Relaxed point defects in LiCu3P4Y8O8 (Aem2)

Each is one defect in a periodic cell, named by the atoms that it adds and removes. Nearby atoms may have rearranged, and its site needn't be the most stable one. Unless it was free, the lattice is the bulk crystal's, which may come from another functional.

One interstitial O atom (Cu18Li6O49P24Y48, charge -2), relaxed in r2SCAN:
145
Lattice="0 0 13.4279 0 -11.6309 6.714 14.0966 0 0" pbc="T T T"
Y 2.059 -0.031 1.144
O 4.321 -0.001 1.116
O 9.737 -0.002 1.106
P 0.02 -1.929 2.242
P 7.039 -1.926 2.239
O 2.662 -3.863 3.337
Cu 14.05 -3.872 3.338
Y 4.92 -3.87 3.381
Y 9.162 -3.871 3.373
O 11.41 -3.868 3.35
O 2.655 -0.005 3.361
Y 2.068 -5.809 4.374
Y 2.059 -1.941 4.439
O 4.34 -5.806 4.487
Cu 6.984 -5.806 4.501
O 9.736 -5.807 4.481
Y 12.015 -5.809 4.513
O 4.324 -1.919 4.47
Cu 7.038 -1.922 4.477
O 9.726 -1.927 4.479
Y 12.009 -1.94 4.505
P 14.012 -7.754 5.574
P 7.047 -7.746 5.598
P 7.049 -3.86 5.598
P 14.012 -3.866 5.575
P 14.06 -0.021 5.603
O 2.458 -5.811 6.547
Y 4.876 -9.76 6.673
O 2.496 -9.708 6.706
Y 9.144 -9.664 6.718
O 11.399 -9.674 6.719
Li 0.427 -9.643 6.727
Li 0.344 -5.809 6.666
Y 9.155 -5.805 6.714
O 11.422 -5.806 6.724
Li 0.427 -1.976 6.728
O 2.498 -1.906 6.702
Y 4.873 -1.855 6.672
Y 9.143 -1.947 6.716
O 11.399 -1.943 6.716
Y 4.78 -5.809 6.876
O 4.37 -7.928 7.729
O 4.37 -3.686 7.728
Cu 7.054 -11.625 7.831
Y 11.995 -11.556 7.838
Cu 6.99 -7.748 7.831
O 9.733 -7.734 7.832
Y 12.016 -7.74 7.805
Cu 6.987 -3.863 7.831
O 9.733 -3.878 7.831
Y 12.016 -3.874 7.809
Y 11.995 -0.066 7.838
Y 2.177 -7.632 7.951
Y 2.179 -3.991 7.957
O 3.518 -5.804 8.934
P 14.072 -5.81 8.949
P 7.061 -9.682 8.952
P 14.035 -9.688 8.96
P 7.028 -5.803 8.952
P 7.06 -1.925 8.952
P 14.036 -1.93 8.961
Y 4.831 -7.623 10.012
Y 4.83 -3.989 10.014
Y 4.915 -11.596 10.07
Y 9.159 -11.621 10.076
O 11.409 -11.62 10.065
Cu 14.057 -11.625 10.078
Cu 0.001 -7.746 10.07
Y 9.156 -7.739 10.069
O 11.407 -7.737 10.061
Cu 0.015 -3.867 10.069
Y 9.156 -3.873 10.068
O 11.405 -3.88 10.062
Y 4.915 -0.014 10.069
O 2.613 -7.911 10.173
O 2.607 -3.706 10.178
Y 2.166 -5.811 11.027
Y 12.004 -9.669 11.148
Y 12.003 -1.948 11.143
Y 2.047 -9.743 11.248
O 4.361 -9.709 11.216
Cu 7.005 -9.666 11.185
O 9.75 -9.683 11.211
Cu 7 -5.805 11.197
O 9.735 -5.806 11.188
Y 12.024 -5.808 11.207
Y 2.047 -1.869 11.25
O 4.36 -1.906 11.213
Cu 7.008 -1.944 11.185
O 9.749 -1.931 11.211
O 4.376 -5.806 11.399
P 7.041 -11.607 12.307
P 14.062 -7.754 12.306
P 7.061 -7.739 12.316
P 7.057 -3.866 12.316
P 14.057 -3.865 12.306
P 7.041 0.001 12.307
O 2.647 -9.698 13.446
Y 4.922 -9.673 13.417
Y 9.199 -9.68 13.424
O 11.543 -9.69 13.44
Li 13.702 -9.696 13.424
Li 0.431 -5.808 13.38
Y 9.138 -5.806 13.406
O 11.398 -5.807 13.427
O 2.647 -1.918 13.446
Y 4.921 -1.941 13.416
Y 9.201 -1.933 13.425
O 11.543 -1.927 13.437
Li 13.704 -1.922 13.423
O 2.504 -5.806 13.464
Y 4.871 -5.806 13.514
O 4.322 -11.613 14.543
Cu 7.052 -11.617 14.544
O 9.739 -11.611 14.534
Y 2.06 -7.802 14.538
O 9.737 -7.755 14.536
Y 11.994 -7.693 14.547
O 9.737 -3.859 14.538
Y 11.993 -3.923 14.548
Y 2.06 -3.814 14.539
Y 2.058 -11.588 14.571
O 4.323 -7.752 14.555
Cu 7.048 -7.742 14.555
O 4.323 -3.862 14.556
Cu 7.048 -3.868 14.554
P 14.041 -5.809 15.645
P 0.02 -9.689 15.671
P 7.039 -9.68 15.667
P 7.032 -5.802 15.682
O 2.656 -11.61 16.788
Y 9.16 -11.623 16.79
O 11.41 -11.623 16.78
Cu 14.054 -11.619 16.792
O 2.662 -7.753 16.763
Y 4.92 -7.742 16.809
Y 9.162 -7.742 16.797
O 11.411 -7.748 16.777
Cu 14.051 -7.741 16.766
Y 2.058 -9.674 17.868
O 4.323 -9.693 17.902
Cu 7.041 -9.689 17.905
O 9.725 -9.685 17.908
Y 12.008 -9.674 17.937
P 14.061 -11.599 19.032

One interstitial P atom (Cu18Li6O48P25Y48, charge -1), loosely relaxed in r2SCAN:
145
Lattice="0 0 13.4279 0 -11.6309 6.714 14.0966 0 0" pbc="T T T"
Y 1.923 -0.149 1.009
O 9.808 0 1.09
O 3.901 -1.386 1.972
P 0.061 -1.917 2.235
P 7.173 -1.931 2.239
O 2.664 -3.883 3.32
O 11.434 -3.851 3.329
Cu 14.09 -3.855 3.328
Y 4.905 -3.793 3.293
Y 9.187 -3.838 3.348
Y 4.873 -0.027 3.751
O 4.367 -5.759 4.446
Y 12.016 -5.794 4.434
Y 2.073 -5.781 4.465
Cu 7.061 -5.78 4.457
O 9.765 -5.81 4.486
Y 2.109 -1.961 4.477
Cu 7.084 -1.931 4.48
O 9.762 -1.913 4.496
Y 12.032 -1.91 4.495
O 4.361 -2.069 4.687
P 7.012 -7.715 5.573
P 14.04 -7.723 5.562
P 7.102 -3.863 5.598
P 14.091 -3.855 5.568
Y 4.881 -9.449 6.548
O 2.494 -9.54 6.582
Y 9.158 -9.719 6.727
O 11.443 -9.685 6.708
Li 0.394 -9.643 6.666
O 2.652 -5.79 6.671
Y 4.938 -5.758 6.668
Y 9.223 -5.79 6.698
O 11.555 -5.785 6.709
Li 13.775 -5.792 6.69
Li 0.351 -1.925 6.714
Y 9.176 -1.931 6.706
O 11.429 -1.939 6.72
Y 4.902 -1.953 6.81
O 2.505 -1.929 6.791
Y 12.035 -11.566 7.843
Y 12.014 -7.787 7.808
Y 2.08 -7.688 7.825
O 4.341 -7.671 7.793
Cu 7.086 -7.739 7.814
O 9.767 -7.711 7.786
Y 2.064 -3.93 7.824
O 4.333 -3.878 7.823
Cu 7.086 -3.867 7.831
O 9.758 -3.88 7.824
Y 12.012 -3.824 7.827
Y 12.008 -0.036 7.829
P 4.487 -11.607 7.937
Cu 6.715 -11.62 7.85
P 0.016 -9.708 8.937
P 0.026 -5.821 8.94
P 7.058 -5.805 8.937
P 7.194 -9.66 8.957
P 7.071 -1.929 8.955
P 14.033 -1.935 8.956
Y 9.164 -11.626 10.021
O 11.429 -11.626 10.045
Y 4.938 -7.765 10.05
O 11.441 -7.764 10.039
Cu 14.082 -7.762 10.042
O 2.682 -7.737 10.04
O 2.664 -3.908 10.03
Y 4.937 -3.898 10.04
O 11.428 -3.884 10.05
Cu 14.07 -3.882 10.046
Cu 0.092 -11.618 10.092
Y 9.193 -7.763 10.054
Y 9.182 -3.883 10.068
O 2.658 -11.576 10.569
Y 2.08 -5.818 11.13
Y 2.05 -1.957 11.115
O 4.352 -1.971 11.087
Cu 7.087 -9.685 11.193
O 9.774 -9.693 11.227
Y 12.021 -9.709 11.156
O 4.35 -5.826 11.179
Cu 7.064 -5.823 11.171
O 9.753 -5.812 11.18
Y 12.031 -5.819 11.198
O 9.761 -1.951 11.204
Cu 7.091 -1.932 11.19
Y 12.003 -1.949 11.151
Y 2.075 -9.625 11.27
O 4.381 -9.567 11.308
P 7.05 -11.62 12.34
P 14.009 -11.629 12.324
P 14.073 -7.751 12.283
P 7.081 -7.743 12.31
P 7.042 -3.886 12.292
P 14.042 -3.891 12.278
O 2.584 -2.058 13.236
Y 4.903 -2.173 13.302
Y 9.224 -9.68 13.427
O 11.547 -9.673 13.444
Li 13.767 -9.679 13.425
Y 4.897 -5.867 13.384
Li 0.35 -5.812 13.396
O 2.505 -5.845 13.387
Y 9.173 -5.812 13.404
O 11.431 -5.823 13.417
Y 9.205 -1.892 13.447
O 11.582 -1.923 13.434
Li 13.703 -1.948 13.4
O 2.651 -9.665 13.488
Y 4.946 -9.654 13.484
O 9.757 -11.61 14.535
O 9.755 -7.751 14.533
O 4.333 -7.721 14.539
Cu 7.088 -7.736 14.543
Y 12.011 -7.704 14.541
O 4.33 -4.037 14.479
Cu 7.097 -3.862 14.533
O 9.766 -3.868 14.501
Y 12.005 -3.925 14.524
Y 2.089 -3.828 14.525
Y 2.078 -11.568 14.557
O 4.344 -11.625 14.552
Cu 7.08 -11.617 14.567
Y 2.064 -7.771 14.561
P 14.054 -5.797 15.648
P 0.019 -9.679 15.672
P 7.062 -9.669 15.666
P 7.085 -5.793 15.653
Y 4.936 -7.68 16.75
O 2.672 -11.62 16.767
Y 4.933 -11.629 16.792
Y 9.184 -11.61 16.804
O 11.431 -11.618 16.797
Cu 14.065 -11.619 16.771
O 2.668 -7.692 16.765
Y 9.182 -7.736 16.778
O 11.429 -7.735 16.761
Cu 14.075 -7.728 16.761
Y 2.073 -9.661 17.809
O 4.341 -9.633 17.815
Cu 7.077 -9.676 17.9
O 9.747 -9.654 17.901
Y 12.021 -9.665 17.918
P 0.008 -11.62 19.003
P 7.141 -11.62 19.012

One interstitial P atom (Cu18Li6O48P25Y48, charge -3), loosely relaxed in r2SCAN:
145
Lattice="0 0 13.4279 0 -11.6309 6.714 14.0966 0 0" pbc="T T T"
Y 2.08 -0.038 1.125
O 9.729 -0.013 1.068
P 0.032 -1.94 2.226
P 7.014 -1.935 2.203
Y 9.143 -3.896 3.338
O 11.419 -3.88 3.346
Y 9.139 -0.075 3.274
O 11.444 -0.047 3.289
Cu 0.034 -3.857 3.365
O 2.658 -3.858 3.376
Y 4.901 -3.865 3.356
O 9.714 -1.956 4.373
Y 2.085 -1.911 4.437
Cu 6.966 -1.911 4.438
Y 12.039 -1.932 4.407
Y 2.069 -5.81 4.493
O 4.335 -5.794 4.489
Cu 7.004 -5.788 4.483
O 9.735 -5.778 4.524
Y 12.012 -5.79 4.46
O 4.334 -1.91 4.477
P 0.018 -7.739 5.602
P 7.005 -7.714 5.621
P 14.075 -3.869 5.595
P 6.976 -3.836 5.566
P 0.065 -0.021 5.559
Y 9.132 -1.862 6.548
O 11.415 -1.898 6.514
Li 0.368 -9.69 6.696
O 2.527 -9.696 6.698
Y 4.862 -9.683 6.707
Y 9.14 -9.681 6.736
O 11.431 -9.689 6.73
Y 4.892 -5.799 6.739
Y 9.174 -5.814 6.744
O 11.522 -5.816 6.697
Li 13.84 -5.803 6.744
Li 0.366 -1.933 6.706
O 2.53 -1.934 6.704
Y 4.853 -1.902 6.712
O 2.616 -5.805 6.756
O 9.673 -3.824 7.532
Y 11.958 -3.747 7.708
O 4.321 -11.614 7.811
Cu 6.992 -11.619 7.814
Y 12.008 -11.582 7.816
O 4.3 -7.783 7.814
O 9.726 -7.757 7.809
Y 12.011 -7.784 7.81
O 4.295 -3.829 7.812
Cu 6.954 -3.83 7.799
O 9.656 0.001 7.831
Y 2.07 -7.723 7.863
Cu 7.046 -7.727 7.86
Y 2.072 -3.898 7.881
Y 11.903 -0.262 7.971
P 0.038 -9.709 8.942
P 6.874 -5.77 8.925
P 6.898 -1.85 8.906
P 7.047 -9.678 8.95
P 14.014 -5.837 9.022
P 0.066 -1.956 8.969
O 11.128 -2.409 9.228
Y 9.153 -3.214 9.689
O 11.498 -8.031 9.913
O 2.69 -11.627 10.049
Cu 14.082 -11.627 10.046
Y 4.926 -11.591 10.068
Y 9.279 -7.892 10.143
Cu 0.062 -7.805 10.107
O 2.653 -7.73 10.075
Y 4.937 -7.686 10.081
O 2.651 -3.905 10.092
Y 4.931 -3.909 10.107
Cu 13.92 -3.888 10.075
P 9.83 -5.289 10.888
Cu 7.518 -5.689 11.131
O 9.713 -9.952 11.154
Y 11.946 -9.752 11.247
Y 2.084 -9.702 11.218
O 4.358 -9.665 11.182
Cu 7.057 -9.655 11.196
Y 2.046 -5.816 11.23
O 4.307 -5.828 11.21
Y 2.056 -1.954 11.176
O 4.299 -1.905 11.175
Cu 6.963 -1.88 11.173
Y 11.949 -1.776 11.153
O 9.664 -1.647 11.3
Y 12.079 -6.319 11.419
P 6.987 -11.604 12.287
P 7.084 -7.68 12.277
P 14.033 -3.933 12.287
P 6.878 -3.818 12.295
P 0.103 -7.856 12.377
O 10.637 -7.821 12.387
O 2.695 -9.666 13.427
Y 4.94 -9.66 13.42
Y 9.325 -9.577 13.354
O 2.647 -5.799 13.423
Y 4.944 -5.777 13.38
O 2.604 -1.959 13.415
Y 4.885 -1.959 13.4
Y 9.166 -1.961 13.413
Li 13.917 -1.956 13.387
O 11.503 -1.911 13.446
Li 13.653 -9.825 13.488
Y 9.359 -5.978 13.498
Li 13.779 -5.852 13.519
O 11.642 -9.956 13.569
O 11.691 -5.822 13.717
Y 2.071 -11.551 14.536
O 4.302 -11.611 14.524
Cu 7.102 -11.56 14.513
Y 2.089 -7.741 14.542
O 4.36 -7.718 14.534
Cu 7.075 -7.733 14.521
Y 2.062 -3.91 14.543
Cu 7.064 -3.883 14.516
O 9.749 -3.893 14.543
Y 11.932 -7.882 14.558
O 4.312 -3.87 14.57
Y 12 -3.828 14.575
O 9.722 -7.853 14.807
P 0.084 -9.674 15.694
P 6.986 -9.65 15.668
P 0.114 -5.806 15.726
P 7.061 -5.801 15.663
Cu 0.016 -11.625 16.763
O 2.649 -11.606 16.781
Y 4.89 -11.609 16.768
Y 9.139 -11.442 16.807
O 2.692 -7.734 16.791
Y 4.922 -7.719 16.768
Cu 14.077 -7.739 16.791
O 11.402 -11.423 16.851
Y 9.141 -7.712 16.903
O 11.455 -7.721 16.861
Y 2.084 -9.665 17.85
O 4.332 -9.662 17.916
Cu 6.963 -9.639 17.912
O 9.713 -9.6 17.981
Y 12.038 -9.618 17.967
P 6.968 -11.577 19.016
P 14.073 -11.619 19.006

One interstitial Y atom (Cu18Li6O48P24Y49, charge +3), relaxed in r2SCAN:
145
Lattice="0 0 13.4279 0 -11.6309 6.714 14.0966 0 0" pbc="T T T"
Y 2.115 -0.059 1.127
O 9.747 -0.024 1.115
Y 12.013 -0.03 1.117
P 7.034 -1.931 2.24
P 0.045 -1.943 2.253
Cu 0.024 -3.868 3.381
O 2.686 -3.875 3.369
Y 4.938 -3.876 3.358
Y 9.17 -3.858 3.353
O 11.432 -3.852 3.377
Y 9.169 -0.016 3.361
Y 2.114 -1.92 4.434
Y 2.091 -5.81 4.502
O 4.374 -5.81 4.502
Cu 7.001 -5.807 4.462
O 9.768 -5.812 4.459
Y 12.02 -5.81 4.452
O 4.36 -1.933 4.498
Cu 7.038 -1.934 4.479
O 9.737 -1.93 4.472
Y 12.032 -1.89 4.452
P 0.001 -7.773 5.604
P 7.075 -7.747 5.597
P 0.004 -3.851 5.606
P 7.075 -3.864 5.597
P 7.044 0.001 5.604
Y 9.051 -5.807 6.553
O 11.4 -9.802 6.657
Li 0.497 -9.735 6.688
O 2.534 -9.693 6.719
Y 4.888 -9.697 6.714
Y 9.135 -9.708 6.696
O 2.652 -5.81 6.739
Y 4.926 -5.808 6.728
Li 13.658 -5.811 6.74
Li 0.495 -1.886 6.688
O 2.535 -1.925 6.72
Y 4.888 -1.919 6.712
Y 9.142 -1.921 6.696
O 11.406 -1.818 6.66
O 11.625 -5.815 6.763
Y 12.223 -8.118 7.655
Y 12.227 -3.504 7.663
O 4.357 -11.614 7.825
Cu 7.053 -11.624 7.84
O 4.351 -7.771 7.818
Y 2.096 -7.706 7.846
Cu 7.049 -7.747 7.836
Y 2.097 -3.914 7.845
Cu 7.042 -3.868 7.836
O 4.351 -3.846 7.819
O 4.356 -0.005 7.826
O 9.855 -7.585 7.881
O 9.858 -4.02 7.871
P 14.077 -9.709 8.942
Y 11.03 -5.812 8.941
P 14.083 -1.911 8.944
P 7.088 -9.686 8.953
P 7.023 -5.805 8.954
P 14.028 -5.808 8.99
P 7.09 -1.924 8.952
O 11.43 -11.626 10.048
O 11.454 -7.743 10.029
O 11.447 -3.878 10.026
O 11.43 0.001 10.048
Cu 0.033 -11.626 10.056
O 2.688 -11.618 10.066
Y 4.941 -11.623 10.08
Cu 14.068 -7.766 10.071
O 2.667 -7.734 10.061
Y 4.926 -7.741 10.069
O 2.666 -3.885 10.062
Y 4.926 -3.877 10.071
Cu 14.079 -3.849 10.073
O 2.688 -0.004 10.068
Y 9.062 -7.884 10.151
Y 9.063 -3.734 10.152
O 9.86 -5.809 11.043
Y 2.097 -9.689 11.208
O 4.38 -9.672 11.19
Cu 7.009 -9.698 11.202
O 9.77 -9.716 11.227
Y 12.021 -9.694 11.156
Y 2.105 -5.811 11.162
O 4.359 -5.81 11.228
Cu 7.044 -5.807 11.191
Y 2.099 -1.933 11.208
O 4.381 -1.944 11.189
Cu 7.007 -1.916 11.202
O 9.771 -1.904 11.224
Y 12.021 -1.928 11.159
Y 12.257 -5.808 11.571
P 0.017 -11.601 12.288
P 0.023 -7.731 12.319
P 7.091 -7.742 12.314
P 0.02 -3.892 12.319
P 7.086 -3.867 12.314
P 0.014 -0.021 12.287
O 2.675 -9.677 13.427
Y 4.944 -9.691 13.43
Y 9.205 -9.687 13.447
O 11.56 -9.656 13.438
Li 13.818 -9.671 13.423
Y 4.891 -5.808 13.449
Y 9.155 -5.806 13.424
O 11.556 -1.963 13.438
Li 13.83 -1.951 13.423
O 2.675 -1.942 13.427
Y 4.944 -1.928 13.429
Y 9.203 -1.934 13.443
Li 0.51 -5.811 13.483
O 2.538 -5.81 13.451
O 11.421 -5.811 13.544
O 9.748 -11.599 14.543
Y 12.011 -11.589 14.545
O 9.755 -7.758 14.545
O 4.358 -7.738 14.538
Cu 7.055 -7.747 14.544
O 4.358 -3.879 14.539
Cu 7.056 -3.869 14.545
O 9.754 -3.859 14.55
Y 2.113 -11.56 14.555
Cu 7.057 -11.623 14.551
Y 2.116 -7.8 14.582
Y 12.019 -7.728 14.623
Y 12.018 -3.893 14.621
Y 2.116 -3.822 14.581
P 0.046 -9.68 15.681
P 7.032 -9.681 15.666
P 7.049 -5.806 15.656
P 14.079 -5.81 15.708
Cu 0.027 -11.622 16.771
Y 4.94 -11.623 16.791
Y 9.167 -11.597 16.789
Y 9.17 -7.763 16.774
O 11.431 -7.766 16.806
Cu 0.03 -7.75 16.807
O 2.685 -7.746 16.798
Y 4.938 -7.741 16.786
Y 2.114 -9.702 17.86
O 4.36 -9.685 17.927
Cu 7.035 -9.681 17.905
O 9.738 -9.686 17.902
Y 12.032 -9.731 17.874
P 7.052 -11.611 19.034

One interstitial Y atom (Cu18Li6O48P24Y49, charge +2, atomic moments summing to 0.9 μB), loosely relaxed in r2SCAN:
145
Lattice="0 0 13.4279 0 -11.6309 6.714 14.0966 0 0" pbc="T T T"
Y 2.114 -0.056 1.132
O 9.755 -0.019 1.118
Y 12.019 -0.019 1.122
P 7.04 -1.931 2.242
P 0.053 -1.94 2.251
Y 9.176 -3.86 3.346
O 11.434 -0.002 3.34
Cu 0.024 -3.868 3.374
O 2.685 -3.876 3.363
Y 4.937 -3.876 3.359
O 11.436 -3.857 3.367
Y 9.174 -0.026 3.366
O 9.769 -5.812 4.446
Y 2.11 -1.925 4.433
Y 2.088 -5.81 4.502
O 4.37 -5.809 4.494
Cu 7.005 -5.808 4.458
Y 12.021 -5.81 4.453
O 4.358 -1.934 4.498
Cu 7.047 -1.938 4.481
O 9.742 -1.939 4.475
Y 12.037 -1.901 4.456
P 0.009 -7.77 5.602
P 7.063 -7.745 5.598
P 0.011 -3.853 5.603
P 7.069 -3.868 5.598
P 7.037 -0.005 5.607
Y 9.078 -5.807 6.562
O 11.421 -9.797 6.653
Li 0.489 -9.725 6.694
O 2.538 -9.69 6.722
Y 4.89 -9.691 6.714
Y 9.159 -9.689 6.709
O 2.665 -5.811 6.734
Y 4.936 -5.808 6.716
O 11.62 -5.815 6.748
Li 13.66 -5.811 6.731
Li 0.487 -1.895 6.694
O 2.539 -1.928 6.723
Y 4.89 -1.926 6.713
Y 9.161 -1.934 6.709
O 11.425 -1.825 6.657
Y 12.206 -8.079 7.685
Y 12.208 -3.542 7.692
O 4.359 -11.61 7.827
Cu 7.061 -11.624 7.841
O 4.358 -7.764 7.823
Y 2.099 -7.7 7.846
Cu 7.051 -7.749 7.838
Y 2.1 -3.92 7.843
O 4.358 -3.854 7.824
Cu 7.049 -3.868 7.839
O 4.358 -0.01 7.828
O 9.839 -7.671 7.865
O 9.839 -3.947 7.862
P 14.076 -9.71 8.947
Y 10.857 -5.812 8.933
P 14.082 -1.911 8.948
P 7.089 -9.69 8.957
P 7.054 -5.805 8.955
P 14.052 -5.81 8.977
P 7.088 -1.922 8.957
O 11.427 -7.764 10.038
O 11.428 -3.856 10.035
Cu 0.026 -11.627 10.063
O 2.69 -11.618 10.071
Y 4.939 -11.625 10.08
Cu 14.083 -7.763 10.067
O 2.671 -7.735 10.06
Y 4.927 -7.742 10.073
O 2.672 -3.883 10.059
Y 4.929 -3.876 10.075
Cu 14.093 -3.852 10.07
O 2.691 -0.003 10.072
Y 9.053 -7.917 10.168
Y 9.057 -3.702 10.171
O 9.805 -5.805 11.078
Y 2.093 -9.685 11.213
O 4.379 -9.673 11.193
Cu 7.001 -9.707 11.207
Y 12.024 -9.687 11.155
Y 2.101 -5.81 11.163
O 4.357 -5.81 11.221
Cu 7.064 -5.808 11.193
Y 2.096 -1.936 11.214
O 4.382 -1.942 11.192
Cu 7 -1.909 11.205
Y 12.024 -1.933 11.156
O 9.767 -9.744 11.252
O 9.768 -1.874 11.25
Y 12.222 -5.807 11.456
P 0.026 -11.606 12.295
P 0.033 -7.74 12.316
P 7.08 -7.747 12.316
P 0.034 -3.881 12.318
P 7.078 -3.864 12.316
P 0.024 -0.016 12.295
O 2.683 -9.684 13.429
Y 4.947 -9.691 13.434
O 11.568 -9.661 13.445
Li 13.796 -9.674 13.423
O 2.542 -5.81 13.449
Y 4.893 -5.807 13.444
Y 9.173 -5.807 13.405
O 11.567 -1.959 13.444
O 2.684 -1.933 13.43
Y 4.947 -1.928 13.432
Li 13.801 -1.947 13.424
Y 9.212 -9.693 13.455
Li 0.478 -5.811 13.465
O 11.426 -5.809 13.51
Y 9.212 -1.927 13.453
O 9.756 -11.601 14.545
O 9.758 -7.759 14.538
O 4.358 -7.737 14.537
Cu 7.061 -7.747 14.544
O 4.358 -3.88 14.539
Cu 7.062 -3.868 14.544
O 9.758 -3.858 14.544
Y 2.112 -11.563 14.56
Cu 7.062 -11.624 14.552
Y 12.018 -11.602 14.55
Y 2.112 -7.802 14.571
Y 12.023 -7.714 14.6
Y 12.022 -3.906 14.601
Y 2.111 -3.819 14.57
P 0.052 -9.682 15.678
P 7.04 -9.681 15.669
P 7.048 -5.806 15.654
P 14.081 -5.811 15.699
Cu 0.026 -11.621 16.778
Y 4.939 -11.619 16.792
Y 9.173 -11.591 16.793
O 11.434 -11.621 16.768
Y 9.176 -7.759 16.769
O 11.436 -7.763 16.793
Cu 0.026 -7.749 16.802
O 2.686 -7.744 16.792
Y 4.938 -7.742 16.786
Y 2.11 -9.696 17.86
O 4.357 -9.685 17.928
Cu 7.049 -9.679 17.908
O 9.74 -9.677 17.901
Y 12.036 -9.719 17.88
P 7.043 -11.607 19.037

O in place of one P atom (Cu18Li6O49P23Y48, charge +1), relaxed in r2SCAN:
144
Lattice="0 0 13.4279 0 -11.6309 6.714 14.0966 0 0" pbc="T T T"
O 9.766 -0.013 1.145
Y 2.077 -0.036 1.156
P 7.033 -1.941 2.227
P 14.081 -1.851 2.384
Cu 0.017 -3.889 3.334
Y 9.116 -3.924 3.332
O 11.378 -3.927 3.32
O 2.694 -0.005 3.345
O 2.663 -3.865 3.361
Y 4.921 -3.884 3.362
Y 9.136 0.001 3.368
O 11.405 0.001 3.447
Cu 0.04 -0.005 3.736
Y 12.001 -5.855 4.415
Y 11.908 -2.033 4.394
O 9.746 -5.854 4.484
Y 2.064 -5.815 4.477
O 4.336 -5.821 4.463
Cu 7.048 -5.826 4.472
O 9.69 -1.991 4.45
Y 2.135 -1.906 4.505
O 4.381 -1.931 4.488
Cu 7.037 -1.944 4.471
P 7.025 -7.75 5.597
P 14.083 -7.748 5.574
P 7.044 -3.883 5.594
P 14.079 -3.732 5.583
Li 0.056 -1.539 6.481
O 11.504 -1.797 6.637
Y 4.876 -9.684 6.729
Y 9.172 -9.687 6.729
O 2.631 -5.792 6.697
Y 4.917 -5.801 6.696
Y 9.209 -5.787 6.699
O 11.561 -5.774 6.695
Li 13.814 -5.751 6.67
Y 4.937 -1.956 6.723
O 2.655 -1.948 6.729
Y 9.158 -1.915 6.692
Li 0.268 -9.694 6.781
O 2.512 -9.68 6.752
O 11.459 -9.687 6.762
O 4.332 -11.624 7.807
Cu 7.039 -11.629 7.831
Y 2.087 -7.687 7.837
O 4.329 -7.737 7.818
Cu 7.03 -7.742 7.825
O 9.752 -7.714 7.789
Y 12.003 -7.747 7.824
Y 2.072 -3.861 7.808
O 4.349 -3.885 7.835
Cu 7.056 -3.872 7.83
O 9.786 -3.819 7.782
Y 12.031 -3.786 7.812
O 4.377 -0.006 7.82
Cu 7.048 0.001 7.843
Y 12.019 -11.599 7.902
O 9.696 0 7.897
Y 11.894 -0.004 7.987
P 7.036 -9.682 8.942
P 7.059 -5.802 8.945
P 14.059 -1.881 8.865
P 0.023 -5.801 8.95
P 7.043 -1.939 8.963
P 14.041 -9.786 9.101
Cu 0.029 -7.743 10.047
Y 9.122 -7.701 10.041
O 11.384 -7.713 10.036
O 11.432 -3.851 10.046
Cu 0.001 -3.819 10.025
Y 4.944 -11.623 10.061
O 2.664 -7.761 10.069
Y 4.919 -7.76 10.07
O 2.651 -3.856 10.058
Y 4.912 -3.86 10.075
Y 9.174 -3.864 10.069
Cu 0.03 -0.001 10.078
O 2.661 -0.004 10.057
Y 11.908 -9.598 11.115
Y 2.083 -5.805 11.139
Y 2.123 -9.738 11.23
O 4.374 -9.699 11.204
Cu 7.055 -9.684 11.186
O 9.689 -9.637 11.174
O 4.333 -5.81 11.188
Cu 7.022 -5.805 11.185
O 9.742 -5.787 11.186
Y 12.021 -5.796 11.173
O 9.747 -1.953 11.241
Y 2.06 -1.933 11.212
O 4.331 -1.925 11.212
Cu 7.037 -1.94 11.204
Y 12.011 -1.934 11.201
P 7.077 -11.627 12.311
P 14.064 -7.895 12.297
P 7.031 -7.741 12.308
P 7.024 -3.875 12.311
P 14.077 -3.887 12.285
P -0.001 -0.002 12.311
O 0.817 -11.611 12.362
Li 14.071 -10.088 13.198
O 11.532 -9.846 13.353
Y 4.948 -9.679 13.439
Y 9.167 -9.718 13.415
Li 0.286 -5.877 13.384
O 11.453 -5.86 13.404
O 2.522 -5.831 13.413
Y 4.884 -5.811 13.414
Y 9.174 -5.841 13.406
Y 4.909 -1.948 13.427
Y 9.206 -1.945 13.446
O 2.68 -9.677 13.451
O 11.561 -1.951 13.474
O 2.618 -1.949 13.459
Li 13.819 -1.939 13.495
Y 2.144 -11.627 14.5
Cu 7.039 -7.754 14.544
O 9.781 -7.826 14.493
Y 12.044 -7.803 14.497
O 4.343 -7.722 14.542
Y 11.996 -3.967 14.53
O 4.324 -3.906 14.54
Cu 7.034 -3.886 14.538
O 9.747 -3.898 14.506
Y 2.087 -7.805 14.551
Y 2.081 -3.861 14.561
P 14.079 -9.75 15.584
P 7.031 -9.684 15.676
P 7.063 -5.82 15.66
P 14.071 -5.832 15.664
Cu 14.086 -7.807 16.742
Y 4.916 -11.629 16.794
O 2.652 -7.768 16.781
Y 4.914 -7.758 16.791
Y 9.177 -7.785 16.768
O 11.433 -7.79 16.752
Y 9.113 -11.623 16.854
O 11.371 -11.627 16.855
Y 2.069 -9.702 17.886
O 4.323 -9.7 17.947
Cu 7.019 -9.689 17.918
O 9.74 -9.675 17.948
Y 12.023 -9.697 17.958
P 7.047 -11.627 19.033
